Relaxed structures: C2/m TiO(201) on P63/mmc PtSn(10-10)

2 cells of TiO(201) on 3 of PtSn(10-10), with [010] along [1-210]; the film is strained by +0.0% and −3.2% in the plane and +1.0% along its normal. The learned potential PET-MAD placed the film on the substrate, for up to three pairs of terminations. DFT then relaxed up to 6 Å on each side of the interface, with the rest of the substrate held and the rest of the film rigid, and the same atoms of each slab alone.

The interface (40 O, 24 Pt, 24 Sn and 40 Ti atoms), relaxed in r2SCAN+rVV10:
128
Lattice="4.1281 0 0 0 16.3988 0 0 0 40.32" pbc="T T F"
Sn 4.127 1.37 7.345
Sn 4.127 6.836 7.345
Sn 4.127 12.302 7.345
Pt 2.061 2.757 8.402
Pt 2.06 5.452 8.405
Pt 2.061 8.223 8.402
Pt 2.06 10.918 8.405
Pt 2.061 13.689 8.402
Pt 2.06 16.384 8.405
Sn 4.127 4.101 9.539
Sn 4.127 9.567 9.539
Sn 4.127 15.034 9.539
Sn 2.066 1.369 10.737
Sn 2.066 6.836 10.737
Sn 2.066 12.302 10.737
Pt 4.126 -0.001 11.916
Pt 4.127 2.734 11.918
Pt 4.126 5.465 11.916
Pt 4.127 8.2 11.918
Pt 4.126 10.932 11.916
Pt 4.127 13.667 11.918
Sn 2.064 4.1 13.092
Sn 2.064 9.566 13.092
Sn 2.064 15.032 13.092
Sn 0 1.367 14.283
Sn 0 6.833 14.283
Sn 0 12.299 14.283
Pt 2.064 0.015 15.421
Pt 2.064 10.919 15.417
Pt 2.064 2.725 15.512
Pt 2.064 5.444 15.46
Pt 2.064 8.175 15.485
Pt 2.064 13.666 15.457
Sn 0 9.594 16.619
Sn 0 15.07 16.58
Sn 0 4.085 16.743
Sn 2.064 12.296 17.794
Sn 2.064 1.295 17.872
Sn 2.064 6.623 17.876
Pt 0 8.058 18.937
Pt 0 2.596 19.016
Pt 0 11.071 19.046
Pt 0 16.226 19.026
Pt 0 5.384 19.281
Sn 2.064 9.637 19.523
Sn 2.064 14.59 19.494
Sn 2.064 3.961 20.246
Pt 0 13.242 20.676
Ti 2.063 1.073 21.073
Ti 2.063 6.882 21.119
Ti 4.128 8.961 21.536
O 4.128 1.108 21.641
O 2.063 8.944 21.66
O 4.127 7.156 21.918
Ti 4.128 15.539 21.994
O 2.063 15.639 22.008
Ti 4.127 5.354 22.455
Ti 2.063 13.716 22.558
Ti 4.128 11.942 22.727
Ti 2.063 3.629 22.917
O 2.063 11.698 23.033
O 4.128 3.474 23.08
O 2.063 1.629 23.429
O 4.128 9.849 23.378
Ti 4.128 1.545 23.572
Ti 2.063 9.684 23.592
O 2.063 7.829 24.024
O 4.128 16.021 23.987
Ti 2.063 5.977 24.45
O 4.127 5.873 24.489
Ti 4.127 14.1 24.454
O 2.063 14.068 24.55
O 0 12.136 24.935
O 2.064 3.968 24.989
Ti 2.064 12.046 25.131
Ti 0 3.862 25.153
Ti 2.064 2.012 25.535
Ti 0 10.215 25.5
Ti 4.127 0.185 25.909
Ti 2.063 8.408 25.927
O 2.063 0.076 26.131
O 4.127 8.28 26.141
O 2.062 6.368 26.537
O 4.126 14.568 26.55
Ti 4.127 6.29 26.574
Ti 2.062 14.5 26.618
O 4.127 4.388 27.087
O 2.063 12.588 27.087
Ti 0.001 2.465 27.515
Ti 2.065 10.664 27.515
O 2.065 2.459 27.625
O 0.001 10.659 27.625
O 0 0.518 28.049
O 2.064 8.718 28.049
Ti 2.065 0.426 28.205
Ti 0.001 8.626 28.205
Ti 2.056 6.796 28.61
Ti 4.12 14.996 28.61
Ti 4.128 4.962 29.041
Ti 2.063 13.161 29.041
O 2.063 4.888 29.192
O 4.127 13.087 29.192
O 4.126 2.929 29.531
O 2.062 11.128 29.531
Ti 2.062 2.92 29.657
Ti 4.126 11.119 29.657
O 2.058 0.999 30.152
O 4.122 9.199 30.152
Ti 0.001 7.292 30.684
O 2.064 7.251 30.69
Ti 2.065 15.492 30.684
O 4.128 15.45 30.69
O 4.123 5.316 31.162
O 2.059 13.516 31.162
Ti 2.059 5.172 31.396
Ti 4.123 13.371 31.396
Ti 4.121 3.355 31.489
Ti 2.057 11.554 31.489
Ti 2.061 1.676 31.996
Ti 4.125 9.876 31.996
O 4.125 1.633 32.431
O 2.061 9.833 32.431
Ti 2.061 7.752 32.581
Ti 4.125 15.951 32.581
O 4.123 7.951 32.684
O 2.059 16.151 32.684
O 2.056 6.018 33.073
O 4.12 14.217 33.073

The strained slab of C2/m TiO(201) alone (40 O and 40 Ti atoms), relaxed in r2SCAN+rVV10:
80
Lattice="4.1281 0 0 0 16.3988 0 0 0 25.6" pbc="T T F"
O 0.002 0.965 6.976
O 2.066 9.164 6.976
Ti 2.065 0.982 7.173
Ti 0.001 9.182 7.173
O 0.002 7.178 7.255
O 2.066 15.377 7.255
Ti 2.066 7.196 7.656
Ti 0.002 15.395 7.656
Ti 0.002 5.471 8.213
Ti 2.067 13.67 8.213
O 0.002 3.519 8.439
O 2.066 11.719 8.439
Ti 2.066 3.63 8.468
Ti 0.002 11.83 8.468
O 2.066 1.505 9.04
Ti 0.002 1.557 8.969
O 0.002 9.705 9.04
Ti 2.066 9.757 8.969
O 2.066 7.817 9.527
O 0.002 16.016 9.527
Ti 2.066 5.874 10.03
Ti 0.002 14.073 10.03
O 0.002 5.857 10.169
O 2.066 14.056 10.169
O 2.066 3.924 10.579
O 0.002 12.123 10.579
Ti 0.002 3.818 10.664
Ti 2.066 12.018 10.664
Ti 2.067 1.986 11.043
Ti 0.003 10.185 11.043
Ti 0.002 0.187 11.454
Ti 2.066 8.386 11.454
O 2.066 0.057 11.677
O 0.002 8.256 11.677
O 2.065 6.379 12.106
O 0.001 14.579 12.106
Ti 0.001 6.295 12.217
Ti 2.065 14.495 12.217
O 0.002 4.373 12.635
O 2.066 12.572 12.635
Ti 0.004 2.45 13.063
Ti 2.067 10.649 13.063
O 2.068 2.444 13.173
O 0.004 10.643 13.173
O 0.003 0.503 13.597
O 2.067 8.703 13.597
Ti 2.067 0.411 13.753
Ti 0.004 8.61 13.753
Ti 2.059 6.781 14.158
Ti 4.123 14.98 14.158
Ti 0.002 4.946 14.589
Ti 2.066 13.146 14.589
O 2.066 4.872 14.74
O 0.002 13.072 14.74
O 0.001 2.913 15.079
O 2.065 11.113 15.079
Ti 2.065 2.904 15.205
Ti 0.001 11.104 15.205
O 2.061 0.984 15.7
O 4.125 9.184 15.7
O 2.067 7.236 16.238
Ti 0.004 7.277 16.232
O 0.002 15.435 16.238
Ti 2.068 15.476 16.232
O 4.126 5.301 16.71
O 2.062 13.5 16.71
Ti 2.062 5.156 16.944
Ti 4.126 13.356 16.944
Ti 4.124 3.339 17.038
Ti 2.06 11.539 17.038
Ti 2.064 1.661 17.544
Ti 0 9.86 17.544
O 0 1.618 17.979
O 2.064 9.817 17.979
Ti 2.064 7.736 18.13
Ti 0 15.935 18.13
O 4.126 7.936 18.232
O 2.062 16.135 18.232
O 2.059 6.002 18.621
O 4.123 14.202 18.621

The interface (40 O, 24 Pt, 24 Sn and 40 Ti atoms), relaxed in r2SCAN+rVV10:
128
Lattice="4.1281 0 0 0 16.3988 0 0 0 40.32" pbc="T T F"
Sn 4.127 1.37 7.214
Sn 4.127 6.836 7.214
Sn 4.127 12.302 7.214
Pt 2.061 2.757 8.271
Pt 2.06 5.452 8.274
Pt 2.061 8.223 8.271
Pt 2.06 10.918 8.274
Pt 2.061 13.689 8.271
Pt 2.06 16.384 8.274
Sn 4.127 4.101 9.407
Sn 4.127 9.567 9.407
Sn 4.127 15.034 9.407
Sn 2.066 1.369 10.606
Sn 2.066 6.836 10.606
Sn 2.066 12.302 10.606
Pt 4.126 -0.001 11.785
Pt 4.127 2.734 11.787
Pt 4.126 5.465 11.785
Pt 4.127 8.2 11.787
Pt 4.126 10.932 11.785
Pt 4.127 13.667 11.787
Sn 2.064 4.1 12.961
Sn 2.064 9.566 12.961
Sn 2.064 15.032 12.961
Sn 0 1.367 14.152
Sn 0 6.833 14.152
Sn 0 12.299 14.152
Pt 2.065 0 15.337
Pt 2.065 2.729 15.321
Pt 2.064 8.176 15.296
Pt 2.064 13.675 15.283
Pt 2.063 5.481 15.406
Pt 2.064 10.95 15.365
Sn 0 9.566 16.365
Sn 4.127 4.127 16.507
Sn 0 15.008 16.52
Sn 2.062 1.343 17.706
Sn 2.06 12.337 17.713
Sn 2.069 6.599 17.944
Pt 0.004 8.216 18.588
Pt 4.113 0.025 18.849
Pt 0.01 2.798 18.759
Pt 4.122 13.585 18.842
Sn 2.068 9.799 19.378
Pt 0.007 5.752 19.894
Sn 2.055 14.876 19.865
Sn 2.072 3.878 20.052
Pt 0.004 11.215 20.17
Ti 1.894 0.928 21.236
Ti 0.005 8.497 21.282
O 2.068 8.567 21.257
O 0.031 0.669 21.513
Ti 4.101 15.165 21.835
Ti 2.07 6.8 21.924
Ti 2.055 13.124 22.056
Ti 0.009 5.042 22.279
O 4.118 13.197 22.542
O 2.074 4.95 22.643
Ti 4.125 11.161 22.674
O 2.061 11.289 22.922
Ti 2.081 2.994 22.968
O 0.011 3.146 22.977
O 0.002 9.286 23.244
O 2.072 1.084 23.331
Ti 0.005 7.388 23.821
Ti 2.056 15.584 23.823
O 2.07 7.313 23.942
O 4.12 15.505 23.898
O 2.058 13.591 24.253
O 0.008 5.43 24.394
Ti 4.123 13.501 24.542
Ti 2.072 5.316 24.626
Ti 2.063 11.675 24.913
Ti 0.011 3.472 24.971
Ti 0.002 9.846 25.211
Ti 2.069 1.631 25.281
O 0.004 1.53 25.525
O 2.066 9.751 25.508
O 0.003 7.853 25.915
O 2.063 16.006 25.912
Ti 2.067 7.795 26
Ti 4.127 15.961 25.954
O 2.067 5.866 26.505
O 0 14.045 26.466
Ti 2.067 3.904 26.893
Ti 0.003 12.103 26.893
O 0.003 3.898 27.003
O 2.067 12.097 27.003
O 2.068 1.955 27.403
O 0.004 10.155 27.403
Ti 0.004 1.907 27.624
Ti 2.068 10.106 27.624
Ti 2.06 0.03 27.979
Ti 4.124 8.229 27.979
Ti 2.067 6.378 28.409
Ti 0.003 14.578 28.409
O 0.002 6.302 28.538
O 2.066 14.501 28.538
O 2.063 4.383 28.973
Ti 4.128 4.361 29.034
Ti 2.063 12.561 29.034
O 4.127 12.582 28.973
O 4.123 2.456 29.55
O 2.059 10.655 29.55
Ti 0.004 0.516 29.999
O 2.067 0.481 30.02
O 0.003 8.681 30.02
Ti 2.068 8.715 29.999
O 2.064 6.742 30.494
O 4.128 14.942 30.494
Ti 0 6.637 30.657
Ti 2.064 14.837 30.657
Ti 2.06 4.855 31.247
Ti 4.124 13.055 31.247
Ti 4.126 2.998 31.424
Ti 2.062 11.197 31.424
O 2.062 2.917 31.679
O 4.126 11.117 31.679
Ti 2.059 0.979 31.908
Ti 4.123 9.178 31.908
O 4.125 1.083 32.035
O 2.061 9.282 32.035
O 4.123 7.394 32.563
O 2.059 15.593 32.563
O 2.065 5.346 33.147
Ti 4.124 5.632 33.058
O 0.001 13.546 33.147
Ti 2.06 13.832 33.058

The strained slab of C2/m TiO(201) alone (40 O and 40 Ti atoms), relaxed in r2SCAN+rVV10:
80
Lattice="4.1281 0 0 0 16.3988 0 0 0 25.6" pbc="T T F"
O 4.126 0.333 6.73
O 2.062 8.532 6.73
Ti 2.062 0.451 7.129
Ti 4.126 8.651 7.129
Ti 2.062 6.941 7.757
Ti 4.126 15.141 7.757
O 2.062 4.925 7.918
O 4.126 13.124 7.918
Ti 4.126 5.141 8.056
Ti 2.062 13.34 8.056
Ti 2.062 2.991 8.496
O 4.126 3.117 8.489
Ti 4.126 11.191 8.496
O 2.062 11.316 8.489
O 2.062 1.105 9.017
O 4.126 9.305 9.017
Ti 4.126 7.381 9.532
Ti 2.062 15.58 9.532
O 2.062 7.334 9.705
O 4.126 15.534 9.705
O 4.126 5.427 10.118
O 2.062 13.626 10.118
Ti 2.062 5.271 10.153
Ti 4.126 13.47 10.153
Ti 4.127 3.475 10.571
Ti 2.063 11.674 10.571
Ti 2.062 1.716 10.94
Ti 4.126 9.916 10.94
O 4.126 1.558 11.208
O 2.062 9.757 11.208
O 4.125 7.896 11.616
O 2.061 16.095 11.616
Ti 2.061 7.791 11.732
Ti 4.125 15.991 11.732
O 2.062 5.868 12.125
O 4.126 14.067 12.125
Ti 2.063 3.95 12.571
Ti 4.127 12.15 12.571
O 4.127 3.945 12.681
O 2.063 12.144 12.681
O 2.063 2.002 13.081
O 4.128 10.201 13.081
Ti 0 1.953 13.302
Ti 2.064 10.153 13.302
Ti 2.056 0.077 13.657
Ti 4.12 8.276 13.657
Ti 2.063 6.425 14.087
Ti 4.127 14.624 14.087
O 4.126 6.348 14.216
O 2.062 14.548 14.216
O 2.059 4.429 14.65
Ti 4.123 4.408 14.711
Ti 2.059 12.607 14.711
O 4.123 12.628 14.65
O 4.119 2.503 15.227
O 2.055 10.702 15.227
O 2.063 0.528 15.698
Ti 4.128 0.562 15.676
O 4.127 8.727 15.698
Ti 2.064 8.762 15.676
O 2.059 6.789 16.171
O 4.123 14.988 16.171
Ti 4.124 6.684 16.334
Ti 2.06 14.883 16.334
Ti 2.056 4.902 16.925
Ti 4.12 13.101 16.925
Ti 4.122 3.044 17.101
Ti 2.058 11.244 17.101
O 2.058 2.964 17.356
O 4.122 11.163 17.356
Ti 2.055 1.025 17.586
Ti 4.119 9.225 17.586
O 4.12 1.129 17.712
O 2.057 9.329 17.712
O 4.119 7.44 18.241
O 2.055 15.64 18.241
Ti 4.12 5.679 18.735
Ti 2.056 13.878 18.735
O 2.061 5.393 18.825
O 4.125 13.592 18.825

The interface (40 O, 24 Pt, 24 Sn and 40 Ti atoms), relaxed in r2SCAN+rVV10:
128
Lattice="4.1281 0 0 0 16.3988 0 0 0 40.32" pbc="T T F"
Sn 4.127 1.37 7.027
Sn 4.127 6.836 7.027
Sn 4.127 12.302 7.027
Pt 2.061 2.757 8.084
Pt 2.06 5.452 8.087
Pt 2.061 8.223 8.084
Pt 2.06 10.918 8.087
Pt 2.061 13.689 8.084
Pt 2.06 16.384 8.087
Sn 4.127 4.101 9.221
Sn 4.127 9.567 9.221
Sn 4.127 15.034 9.221
Sn 2.066 1.369 10.419
Sn 2.066 6.836 10.419
Sn 2.066 12.302 10.419
Pt 4.126 -0.001 11.598
Pt 4.127 2.734 11.6
Pt 4.126 5.465 11.598
Pt 4.127 8.2 11.6
Pt 4.126 10.932 11.598
Pt 4.127 13.667 11.6
Sn 2.064 4.1 12.774
Sn 2.064 9.566 12.774
Sn 2.064 15.032 12.774
Sn 0 1.367 13.966
Sn 0 6.833 13.966
Sn 0 12.299 13.966
Pt 2.07 2.703 15.147
Pt 2.067 5.453 15.135
Pt 2.064 8.191 15.129
Pt 2.066 16.378 15.139
Pt 2.064 10.934 15.173
Pt 2.064 13.651 15.174
Sn 0.007 4.062 16.248
Sn 4.126 9.574 16.306
Sn 0 15.024 16.373
Sn 2.093 6.824 17.507
Sn 2.114 1.216 17.554
Sn 2.01 12.284 17.59
Pt 0.056 2.636 18.581
Pt 0.059 5.459 18.622
Pt 0.007 8.15 18.563
Pt 4.07 10.902 18.711
Pt 4.08 13.623 18.702
Pt 0.041 16.36 18.787
Sn 2.13 4.028 19.319
Sn 2.048 9.377 19.676
Sn 2.079 15.13 19.898
Ti 2.702 12.535 20.997
Ti 0.137 4.547 21.387
O 2.219 4.666 21.401
O 0.322 12.779 21.507
O 0.183 2.742 21.904
O 2.321 10.964 21.973
Ti 0.197 0.892 22.348
O 2.267 0.809 22.408
O 0.194 9.009 22.472
Ti 2.265 9.06 22.455
O 2.252 7.134 22.823
O 0.209 15.326 22.814
Ti 2.276 15.215 22.883
Ti 0.189 7.07 22.994
Ti 2.242 5.214 23.322
Ti 0.201 13.417 23.288
Ti 0.184 3.37 23.776
Ti 2.292 11.674 23.767
O 2.25 3.288 24.002
O 0.221 11.511 24.043
O 0.198 1.323 24.346
Ti 2.263 1.295 24.393
O 2.268 9.607 24.423
Ti 0.204 9.53 24.459
O 0.196 7.592 24.905
O 2.271 15.794 24.856
Ti 0.192 5.66 25.379
Ti 2.271 13.9 25.367
O 2.256 5.62 25.461
O 0.209 13.844 25.47
O 0.194 3.709 25.876
O 2.273 11.933 25.877
Ti 2.259 3.612 26.095
Ti 0.21 11.852 26.108
Ti 0.199 1.763 26.41
Ti 2.27 9.98 26.442
Ti 0.203 8.129 26.839
Ti 2.266 16.315 26.807
O 2.267 8.041 27.048
O 0.203 16.24 27.048
O 0.202 6.097 27.447
O 2.266 14.296 27.447
Ti 2.266 6.09 27.555
Ti 0.202 14.289 27.555
O 2.262 4.177 28.005
O 0.198 12.377 28.005
Ti 2.268 2.25 28.405
Ti 0.204 10.45 28.405
O 0.203 2.189 28.496
O 2.268 10.388 28.496
O 2.265 0.297 28.94
O 0.201 8.496 28.94
Ti 0.202 0.185 29.123
Ti 2.266 8.385 29.123
Ti 0.196 6.594 29.539
Ti 2.26 14.793 29.539
O 0.202 4.641 29.954
Ti 2.265 4.734 30.009
O 2.266 12.84 29.954
Ti 0.201 12.933 30.009
O 2.264 2.682 30.426
O 0.2 10.882 30.426
Ti 0.2 2.686 30.55
Ti 2.264 10.885 30.55
O 0.194 0.756 31.077
O 2.258 8.956 31.077
Ti 2.265 7.028 31.518
Ti 0.201 15.227 31.518
O 0.201 7.005 31.605
O 2.265 15.204 31.605
Ti 0.199 5.009 31.983
Ti 2.263 13.208 31.983
O 2.266 5.149 32.26
O 0.202 13.349 32.26
Ti 2.26 3.146 32.371
Ti 0.196 11.345 32.371
Ti 0.189 1.428 32.916
Ti 2.253 9.627 32.916
O 2.258 1.524 33.358
O 0.194 9.724 33.358

The strained slab of C2/m TiO(201) alone (40 O and 40 Ti atoms), relaxed in r2SCAN+rVV10:
80
Lattice="4.1281 0 0 0 16.3988 0 0 0 25.6" pbc="T T F"
O 2.286 4.674 6.715
O 0.222 12.873 6.715
Ti 0.22 4.441 6.835
Ti 2.284 12.64 6.835
O 0.221 2.65 7.318
O 2.285 10.85 7.318
O 2.285 0.751 7.885
O 0.221 8.95 7.885
Ti 0.221 0.865 8.002
Ti 2.285 9.064 8.002
O 2.285 7.117 8.234
O 0.221 15.317 8.234
Ti 0.221 7.018 8.488
Ti 2.285 15.218 8.488
Ti 2.285 5.177 8.648
Ti 0.221 13.376 8.648
Ti 0.221 3.386 9.189
Ti 2.285 11.585 9.189
O 2.285 3.296 9.446
O 0.221 11.495 9.446
O 0.221 1.344 9.888
Ti 2.285 1.315 9.892
Ti 0.221 9.514 9.892
O 2.285 9.543 9.888
O 0.221 7.59 10.377
O 2.285 15.79 10.377
Ti 0.221 5.662 10.845
Ti 2.285 13.861 10.845
O 2.285 5.626 10.914
O 0.221 13.826 10.914
O 0.221 3.715 11.315
O 2.285 11.915 11.315
Ti 2.285 3.637 11.551
Ti 0.221 11.837 11.551
Ti 0.221 1.781 11.901
Ti 2.285 9.98 11.901
Ti 0.221 8.124 12.307
Ti 2.285 16.324 12.307
O 2.285 8.046 12.509
O 0.221 16.245 12.509
O 0.221 6.102 12.907
O 2.285 14.302 12.907
Ti 2.284 6.095 13.016
Ti 0.22 14.294 13.016
O 2.28 4.183 13.465
O 0.216 12.382 13.465
Ti 2.286 2.256 13.866
Ti 0.222 10.455 13.866
O 0.222 2.194 13.957
O 2.286 10.393 13.957
O 2.284 0.302 14.4
O 0.22 8.502 14.4
Ti 0.221 0.191 14.584
Ti 2.285 8.39 14.584
Ti 0.214 6.599 14.999
Ti 2.278 14.799 14.999
O 0.221 4.646 15.415
O 2.284 12.846 15.415
Ti 2.284 4.739 15.469
Ti 0.22 12.938 15.469
O 2.282 2.688 15.886
O 0.218 10.887 15.886
Ti 0.218 2.691 16.01
Ti 2.282 10.89 16.01
O 0.213 0.762 16.538
O 2.277 8.961 16.538
Ti 2.283 7.033 16.979
Ti 0.219 15.232 16.979
O 0.22 7.011 17.065
O 2.284 15.21 17.065
Ti 0.218 5.014 17.444
Ti 2.282 13.214 17.444
O 2.285 5.155 17.72
O 0.221 13.354 17.72
Ti 2.278 3.151 17.832
Ti 0.214 11.351 17.832
Ti 0.208 1.433 18.376
Ti 2.272 9.632 18.376
O 2.277 1.53 18.819
O 0.213 9.729 18.819
